Relaxed structures from a DFT study of monolayer HfS2 on a polar monolayer of CuInP2S6; √3×√3 on 1×1 cells, rotated by 30°, the polar layer strained to fit

They can include metastable forms, forms that only their symmetry keeps from distorting, and reference structures, such as a clean host or a free molecule. Many lattices were held, and may come from another functional.

A free-standing sheet (1 Hf and 2 S atoms), relaxed in r2SCAN+rVV10 with the lattice free:
3
Lattice="3.1411 -1.8135 0 3.1411 1.8135 0 0 0 17" pbc="T T F"
S 0 0 7.062
Hf 2.094 0 8.5
S 4.188 0 9.938

A free-standing sheet (1 Cu, 1 In, 2 P and 6 S atoms), relaxed in r2SCAN+rVV10:
10
Lattice="5.4406 -3.1411 0 5.4406 3.1411 0 0 0 18" pbc="T T F"
S 5.433 -1.183 7.335
S 1.699 -0.973 7.335
S 3.749 2.156 7.335
P 0 0 7.854
In 7.254 0 8.782
P 0 0 10.074
Cu 3.627 0 10.35
S 7.114 -2.066 10.656
S 9.114 0.912 10.656
S 5.535 1.155 10.656

A free-standing sheet (1 Hf and 2 S atoms), relaxed in rev-vdW-DF2 with the lattice free:
3
Lattice="3.1325 -1.8085 0 3.1325 1.8085 0 0 0 17" pbc="T T F"
S 0 0 7.046
Hf 2.088 0 8.5
S 4.177 0 9.954

A free-standing sheet (1 Cu, 1 In, 2 P and 6 S atoms), relaxed in rev-vdW-DF2:
10
Lattice="5.4256 -3.1325 0 5.4256 3.1325 0 0 0 18" pbc="T T F"
S 5.371 -1.16 7.316
S 1.735 -0.939 7.316
S 3.744 2.099 7.316
P 0 0 7.839
In 7.234 0 8.754
P 0 0 10.081
Cu 3.617 0 10.38
S 7.097 -2.031 10.676
S 9.062 0.896 10.676
S 5.544 1.134 10.676

A free-standing sheet (1 Cu, 3 Hf, 1 In, 2 P and 12 S atoms), loosely relaxed in rev-vdW-DF2:
19
Lattice="5.4256 -3.1325 0 5.4256 3.1325 0 0 0 24" pbc="T T F"
S 5.557 -1.04 7.079
S 8.973 -0.933 7.079
S 7.173 1.972 7.079
P 7.234 0 7.602
In 3.617 0 8.508
P 7.234 0 9.847
Cu 0 0 10.182
S 7.362 -1.999 10.441
S 5.439 0.889 10.441
S 8.902 1.11 10.441
S 3.619 -2.089 14.01
S 1.808 1.043 14.01
S 5.425 1.046 14.01
Hf 0 0 15.466
Hf 3.617 0 15.464
Hf 7.234 0 15.462
S 5.426 -1.043 16.917
S 9.041 -1.044 16.917
S 7.235 2.087 16.917

A free-standing sheet (1 Cu, 3 Hf, 1 In, 2 P and 12 S atoms), loosely relaxed in rev-vdW-DF2:
19
Lattice="5.4256 -3.1325 0 5.4256 3.1325 0 0 0 24" pbc="T T F"
S 5.556 -1.038 7.32
S 8.972 -0.934 7.32
S 7.174 1.972 7.32
P 7.234 0 7.842
In 3.617 0 8.75
P 7.234 0 10.086
Cu 0 0 10.414
S 7.358 -2.001 10.678
S 5.439 0.893 10.678
S 8.905 1.108 10.678
S 1.806 -1.042 13.775
S 5.425 -1.048 13.775
S 3.62 2.09 13.775
Hf 3.618 -2.089 15.232
Hf 1.808 1.043 15.232
Hf 5.425 1.045 15.232
S 0 0 16.688
S 3.617 0 16.683
S 7.234 0 16.682

A free-standing sheet (1 Cu, 3 Hf, 1 In, 2 P and 12 S atoms), loosely relaxed in rev-vdW-DF2:
19
Lattice="5.4256 -3.1325 0 5.4256 3.1325 0 0 0 24" pbc="T T F"
S 5.556 -1.037 7.35
S 8.972 -0.935 7.35
S 7.175 1.972 7.35
P 7.234 0 7.871
In 3.617 0 8.78
P 7.234 0 10.117
Cu 0 0 10.429
S 7.356 -2.003 10.707
S 5.439 0.896 10.707
S 8.908 1.107 10.707
S 5.426 -1.049 13.743
S 9.046 -1.041 13.743
S 7.23 2.09 13.743
Hf 0 0 15.204
Hf 3.617 0 15.195
Hf 7.234 0 15.201
S 3.615 -2.086 16.653
S 1.812 1.045 16.653
S 5.424 1.041 16.653

A free-standing sheet (1 Cu, 3 Hf, 1 In, 2 P and 12 S atoms), loosely relaxed in rev-vdW-DF2:
19
Lattice="5.4256 -3.1325 0 5.4256 3.1325 0 0 0 24" pbc="T T F"
S 5.558 -1.04 7.3
S 8.973 -0.931 7.3
S 7.171 1.972 7.3
P 7.234 0 7.823
In 3.617 0 8.721
P 7.234 0 10.067
Cu 0 0 10.485
S 7.372 -1.998 10.662
S 5.435 0.88 10.662
S 8.896 1.118 10.662
S 0 0 13.775
S 3.617 0 13.783
S 7.234 0 13.787
Hf 3.617 -2.086 15.237
Hf 1.811 1.043 15.237
Hf 5.423 1.042 15.237
S 5.426 -1.045 16.69
S 9.043 -1.043 16.69
S 7.233 2.088 16.69

A free-standing sheet (1 Cu, 3 Hf, 1 In, 2 P and 12 S atoms), loosely relaxed in rev-vdW-DF2:
19
Lattice="5.4256 -3.1325 0 5.4256 3.1325 0 0 0 24" pbc="T T F"
S 5.557 -1.04 7.08
S 8.973 -0.932 7.08
S 7.172 1.972 7.08
P 7.234 0 7.603
In 3.617 0 8.508
P 7.234 0 9.848
Cu 0 0 10.189
S 7.363 -1.999 10.442
S 5.438 0.888 10.442
S 8.901 1.111 10.442
S 3.618 -2.089 14.008
S 1.808 1.044 14.008
S 5.425 1.045 14.008
Hf 1.808 -1.044 15.462
Hf 5.425 -1.045 15.462
Hf 3.618 2.088 15.462
S 0 0 16.917
S 3.617 0 16.916
S 7.234 0 16.915

A free-standing sheet (1 Cu, 3 Hf, 1 In, 2 P and 12 S atoms), relaxed in r2SCAN+rVV10:
19
Lattice="5.4406 -3.1411 0 5.4406 3.1411 0 0 0 24" pbc="T T F"
S 5.567 -0.991 7.35
S 8.956 -0.966 7.35
S 7.24 1.957 7.35
P 7.254 0 7.871
In 3.627 0 8.777
P 7.254 0 10.093
Cu 0 0 10.523
S 7.368 -1.987 10.672
S 5.477 0.894 10.672
S 8.918 1.092 10.672
S 0 0 13.746
S 3.627 0 13.759
S 7.254 0 13.765
Hf 1.817 -1.046 15.195
Hf 5.438 -1.045 15.195
Hf 3.626 2.091 15.195
S 7.252 -2.095 16.633
S 5.441 1.049 16.633
S 9.069 1.045 16.633

A free-standing sheet (1 Cu, 3 Hf, 1 In, 2 P and 12 S atoms), loosely relaxed in rev-vdW-DF2:
19
Lattice="5.4256 -3.1325 0 5.4256 3.1325 0 0 0 24" pbc="T T F"
S 3.735 -1.998 7.077
S 1.828 0.896 7.077
S 5.288 1.101 7.077
Cu 7.234 0 7.374
P 3.617 0 7.673
In 0 0 9
P 3.617 0 9.916
S 1.936 -1.034 10.44
S 5.353 -0.939 10.44
S 3.562 1.973 10.44
S 1.808 -1.044 14.015
S 5.426 -1.044 14.015
S 3.617 2.088 14.015
Hf 3.617 -2.088 15.469
Hf 1.808 1.044 15.469
Hf 5.426 1.044 15.469
S 0 0 16.923
S 3.617 0 16.922
S 7.234 0 16.923

A free-standing sheet (1 Cu, 3 Hf, 1 In, 2 P and 12 S atoms), loosely relaxed in rev-vdW-DF2:
19
Lattice="5.4256 -3.1325 0 5.4256 3.1325 0 0 0 24" pbc="T T F"
S 3.735 -1.998 7.289
S 1.828 0.896 7.289
S 5.288 1.101 7.289
Cu 7.234 0 7.585
P 3.617 0 7.885
In 0 0 9.212
P 3.617 0 10.128
S 1.935 -1.036 10.649
S 5.355 -0.938 10.649
S 3.561 1.975 10.649
S 0 0 13.799
S 3.617 0 13.809
S 7.234 0 13.799
Hf 5.427 -1.046 15.257
Hf 9.043 -1.042 15.257
Hf 7.232 2.088 15.257
S 3.617 -2.086 16.711
S 1.81 1.044 16.711
S 5.424 1.043 16.711

A free-standing sheet (1 Cu, 3 Hf, 1 In, 2 P and 12 S atoms), loosely relaxed in rev-vdW-DF2:
19
Lattice="5.4256 -3.1325 0 5.4256 3.1325 0 0 0 24" pbc="T T F"
S 3.735 -1.998 7.078
S 1.828 0.896 7.078
S 5.288 1.101 7.078
Cu 7.234 0 7.375
P 3.617 0 7.673
In 0 0 9
P 3.617 0 9.917
S 1.936 -1.034 10.44
S 5.353 -0.939 10.44
S 3.562 1.973 10.44
S 1.808 -1.044 14.014
S 5.426 -1.044 14.014
S 3.617 2.088 14.014
Hf 0 0 15.469
Hf 3.617 0 15.468
Hf 7.234 0 15.469
S 3.617 -2.088 16.922
S 1.809 1.044 16.922
S 5.425 1.044 16.922

A free-standing sheet (1 Cu, 3 Hf, 1 In, 2 P and 12 S atoms), loosely relaxed in rev-vdW-DF2:
19
Lattice="5.4256 -3.1325 0 5.4256 3.1325 0 0 0 24" pbc="T T F"
S 3.735 -1.998 7.338
S 1.828 0.896 7.338
S 5.288 1.101 7.338
Cu 7.234 0 7.636
P 3.617 0 7.932
In 0 0 9.26
P 3.617 0 10.176
S 1.936 -1.043 10.694
S 5.361 -0.934 10.694
S 3.555 1.977 10.694
S 0 0 13.744
S 7.234 0 13.744
S 3.617 0 13.76
Hf 7.231 -2.088 15.205
Hf 5.427 1.047 15.205
Hf 9.044 1.041 15.205
S 1.809 -1.045 16.659
S 5.426 -1.043 16.659
S 3.616 2.088 16.659

A free-standing sheet (1 Cu, 3 Hf, 1 In, 2 P and 12 S atoms), loosely relaxed in rev-vdW-DF2:
19
Lattice="5.4256 -3.1325 0 5.4256 3.1325 0 0 0 24" pbc="T T F"
S 3.736 -1.998 7.324
S 1.827 0.896 7.324
S 5.288 1.102 7.324
Cu 7.234 0 7.624
P 3.617 0 7.916
In 0 0 9.25
P 3.617 0 10.16
S 1.938 -1.047 10.68
S 5.363 -0.931 10.68
S 3.55 1.977 10.68
S 7.233 -2.087 13.776
S 5.428 1.045 13.776
S 9.042 1.042 13.776
Hf 5.426 -1.044 15.232
Hf 9.042 -1.043 15.232
Hf 7.234 2.088 15.232
S 0 0 16.685
S 3.617 0 16.683
S 7.234 0 16.686

A free-standing sheet (1 Cu, 3 Hf, 1 In, 2 P and 12 S atoms), relaxed in r2SCAN+rVV10:
19
Lattice="5.4406 -3.1411 0 5.4406 3.1411 0 0 0 24" pbc="T T F"
S 3.722 -1.987 7.354
S 1.859 0.911 7.354
S 5.3 1.075 7.354
Cu 7.254 0 7.668
P 3.627 0 7.932
In 0 0 9.231
P 3.627 0 10.153
S 1.939 -1.001 10.666
S 5.338 -0.961 10.666
S 3.604 1.962 10.666
S 7.254 -2.093 13.781
S 5.441 1.047 13.781
S 9.067 1.046 13.781
Hf 0 0 15.218
Hf 3.627 0 15.222
Hf 7.254 0 15.217
S 1.813 -1.047 16.657
S 5.441 -1.047 16.657
S 3.627 2.094 16.657

A free-standing sheet (1 Cu, 3 Hf, 1 In, 2 P and 12 S atoms), relaxed in rev-vdW-DF2:
19
Lattice="5.4256 -3.1325 0 5.4256 3.1325 0 0 0 24" pbc="T T F"
S 5.558 -1.04 7.341
S 8.973 -0.931 7.341
S 7.171 1.971 7.341
P 7.234 0 7.866
In 3.617 0 8.758
P 7.234 0 10.109
Cu 0 0 10.562
S 7.374 -1.998 10.703
S 5.434 0.878 10.703
S 8.895 1.12 10.703
S 0 0 13.722
S 3.617 0 13.734
S 7.234 0 13.739
Hf 1.812 -1.044 15.188
Hf 5.424 -1.042 15.188
Hf 3.616 2.085 15.188
S 7.232 -2.089 16.641
S 5.426 1.046 16.641
S 9.044 1.042 16.641

A free-standing sheet (1 Cu, 3 Hf, 1 In, 2 P and 12 S atoms), relaxed in rev-vdW-DF2:
19
Lattice="5.4256 -3.1325 0 5.4256 3.1325 0 0 0 24" pbc="T T F"
S 3.736 -1.998 7.356
S 1.827 0.896 7.356
S 5.288 1.102 7.356
Cu 7.234 0 7.658
P 3.617 0 7.947
In 0 0 9.284
P 3.617 0 10.191
S 1.94 -1.051 10.709
S 5.365 -0.927 10.709
S 3.546 1.978 10.709
S 3.617 -2.089 13.741
S 1.808 1.044 13.741
S 5.426 1.045 13.741
Hf 0 0 15.195
Hf 3.617 0 15.201
Hf 7.234 0 15.193
S 5.426 -1.044 16.65
S 9.043 -1.043 16.65
S 7.234 2.088 16.65

A free-standing sheet (1 Hf and 2 S atoms), relaxed in optB86b-vdW with the lattice free:
3
Lattice="3.1285 -1.8062 0 3.1285 1.8062 0 0 0 17" pbc="T T F"
S 0 0 7.044
Hf 2.086 0 8.5
S 4.171 0 9.956

A free-standing sheet (1 Cu, 1 In, 2 P and 6 S atoms), relaxed in optB86b-vdW:
10
Lattice="5.4187 -3.1285 0 5.4187 3.1285 0 0 0 18" pbc="T T F"
S 5.363 -1.155 7.318
S 1.737 -0.938 7.318
S 3.738 2.093 7.318
P 0 0 7.839
In 7.225 0 8.757
P 0 0 10.079
Cu 3.612 0 10.361
S 7.09 -2.027 10.674
S 9.048 0.896 10.674
S 5.537 1.131 10.674

A free-standing sheet (1 Cu, 3 Hf, 1 In, 2 P and 12 S atoms), relaxed in optB86b-vdW:
19
Lattice="5.4187 -3.1285 0 5.4187 3.1285 0 0 0 24" pbc="T T F"
S 5.549 -1.041 7.339
S 8.964 -0.93 7.339
S 7.161 1.972 7.339
P 7.225 0 7.861
In 3.612 0 8.758
P 7.225 0 10.103
Cu 0 0 10.538
S 7.365 -1.998 10.697
S 5.425 0.878 10.697
S 8.885 1.12 10.697
S 0 0 13.72
S 3.612 0 13.732
S 7.225 0 13.737
Hf 1.809 -1.042 15.188
Hf 5.417 -1.041 15.188
Hf 3.612 2.083 15.188
S 7.223 -2.086 16.643
S 5.419 1.045 16.643
S 9.033 1.041 16.643

A free-standing sheet (1 Cu, 3 Hf, 1 In, 2 P and 12 S atoms), relaxed in optB86b-vdW:
19
Lattice="5.4187 -3.1285 0 5.4187 3.1285 0 0 0 24" pbc="T T F"
S 3.731 -1.998 7.352
S 1.823 0.896 7.352
S 5.283 1.101 7.352
Cu 7.225 0 7.672
P 3.612 0 7.944
In 0 0 9.275
P 3.612 0 10.186
S 1.936 -1.051 10.701
S 5.361 -0.926 10.701
S 3.54 1.978 10.701
S 3.613 -2.086 13.74
S 1.806 1.043 13.74
S 5.419 1.043 13.74
Hf 0 0 15.197
Hf 3.612 0 15.202
Hf 7.225 0 15.194
S 5.419 -1.043 16.654
S 9.031 -1.042 16.654
S 7.224 2.085 16.654
